Relaxed surfaces of YTa3C4 (R-3m)

Miller indices refer to the conventional cell with roughly a = 3.2 Å, c = 32.3 Å. A slab's termination, or an adsorbate's site, needn't be the most stable one. Unless it was free, the lattice is the bulk crystal's, which may come from another functional.

A (0001) slab (8 C, 6 Ta and 2 Y atoms), relaxed in r2SCAN:
16
Lattice="3.2204 0 0 0 5.5779 0 0 0 26.0495" pbc="T T F"
Y 0 5.505 7.871
C 1.61 0.884 9.211
C 0 3.752 9.366
Ta 0 1.879 10.401
Ta 1.61 4.565 10.479
C 1.61 2.769 11.749
C 0 0.018 11.777
Ta 1.61 0.93 13.025
Ta 0 3.719 13.025
C 0 1.841 14.273
C 1.61 4.668 14.3
Ta 1.61 2.872 15.571
Ta 0 5.558 15.649
C 0 3.685 16.683
C 1.61 0.976 16.838
Y 0 1.932 18.178

A (01-18) slab (20 C, 15 Ta and 5 Y atoms), relaxed in r2SCAN:
40
Lattice="3.2204 0 0 0 13.0714 0 0 0 24.7817" pbc="T T F"
C 0 3.252 7.634
Y 1.61 5.218 7.623
C 0 0.153 7.813
Ta 1.61 1.771 7.882
C 0 7.094 7.893
C 0 10.13 7.893
Ta 1.61 11.68 8.039
Ta 1.61 8.579 8.093
C 1.61 1.728 9.932
Ta 0 0.191 10.134
Y 0 3.607 10.069
C 1.61 5.43 10.111
C 1.61 8.538 10.144
C 1.61 11.698 10.098
Ta 0 6.868 10.156
Ta 0 10.146 10.227
C 0 0.136 12.299
Ta 1.61 11.673 12.331
Y 1.61 1.964 12.391
C 0 6.928 12.351
Ta 1.61 8.5 12.391
C 0 10.071 12.431
C 0 3.792 12.483
Ta 1.61 5.326 12.451
Ta 0 3.737 14.647
Ta 0 6.853 14.555
C 1.61 8.462 14.638
Ta 0 10.131 14.625
Y 0 0.321 14.713
C 1.61 5.301 14.684
C 1.61 11.57 14.67
C 1.61 2.2 14.85
Ta 1.61 5.319 16.743
Ta 1.61 8.42 16.688
Ta 1.61 2.157 16.9
C 0 6.869 16.889
C 0 9.906 16.888
C 0 3.775 16.968
C 0 0.676 17.147
Y 1.61 11.781 17.159

A (0 1 -1 11) slab (48 C, 36 Ta and 12 Y atoms), relaxed in r2SCAN:
96
Lattice="6.4408 0 0 1.6102 14.8366 0 0 0 27.4239" pbc="T T F"
Y 6.447 0.542 7.538
C 1.57 2.022 8.11
C 4.876 2.021 8.115
Ta 3.224 3.343 8.486
Ta 6.444 3.492 8.536
C 4.832 4.955 8.536
C 1.611 4.952 8.556
Ta 3.224 6.416 8.927
Ta 6.443 6.471 8.931
C 1.607 7.98 8.925
C 4.837 7.978 8.928
Ta 3.222 9.529 9.236
Ta 6.44 9.542 9.24
C 1.614 11.035 9.197
C 4.833 11.032 9.196
Y 3.232 12.899 9.492
Y 6.434 12.906 9.496
C 1.613 14.761 9.885
C 4.831 14.753 10.056
Ta 1.661 1.365 10.195
Ta 4.787 1.362 10.186
C 3.223 2.994 10.519
C 6.441 3.023 10.544
Ta 4.81 4.567 10.848
Ta 1.634 4.572 10.854
C 3.221 6.127 10.972
C 6.442 6.126 10.97
Ta 1.617 7.658 11.244
Ta 4.826 7.656 11.243
C 3.221 9.2 11.258
C 6.442 9.204 11.262
Y 4.832 11.047 11.671
Y 1.61 11.055 11.671
C 3.223 12.831 11.986
C 6.44 12.838 11.974
Ta 1.612 14.342 12.173
Ta 4.839 14.297 12.206
C 1.596 1.063 12.465
C 4.847 1.066 12.464
Ta 3.221 2.602 12.681
Ta 6.435 2.637 12.71
C 1.605 4.148 13.018
C 4.836 4.15 13.019
Ta 3.223 5.728 13.179
Ta 6.445 5.746 13.205
C 1.606 7.267 13.359
C 4.836 7.268 13.356
Y 3.219 9.07 13.713
Y 6.442 9.07 13.711
C 1.615 10.873 14.065
C 4.826 10.871 14.067
Ta 3.216 12.393 14.218
Ta 6.439 12.411 14.245
C 1.615 13.992 14.406
C 4.825 13.99 14.405
Ta 1.616 0.666 14.714
Ta 4.83 0.701 14.742
C 3.204 2.237 14.96
C 6.455 2.24 14.959
Ta 4.822 3.843 15.218
Ta 1.608 3.798 15.251
C 3.222 5.301 15.45
C 6.438 5.308 15.438
Y 1.611 7.085 15.753
Y 4.829 7.093 15.753
C 3.219 8.936 16.162
C 6.44 8.939 16.166
Ta 1.604 10.481 16.18
Ta 4.835 10.483 16.18
C 3.219 12.014 16.454
C 6.441 12.013 16.452
Ta 1.586 13.567 16.57
Ta 4.851 13.572 16.576
C 1.61 0.28 16.88
C 4.828 0.309 16.905
Ta 3.264 1.941 17.238
Ta 6.39 1.937 17.229
C 4.83 3.386 17.368
C 1.607 3.379 17.539
Y 3.227 5.234 17.928
Y 6.429 5.241 17.932
C 1.606 7.105 18.227
C 4.828 7.108 18.228
Ta 3.221 8.598 18.184
Ta 6.439 8.61 18.188
C 1.613 10.16 18.499
C 4.824 10.162 18.496
Ta 3.218 11.668 18.493
Ta 6.437 11.724 18.497
C 1.609 13.188 18.868
C 4.829 13.184 18.888
Ta 3.217 14.648 18.888
Ta 6.437 14.797 18.938
C 3.174 1.282 19.309
C 6.48 1.281 19.313
Y 1.604 2.761 19.886
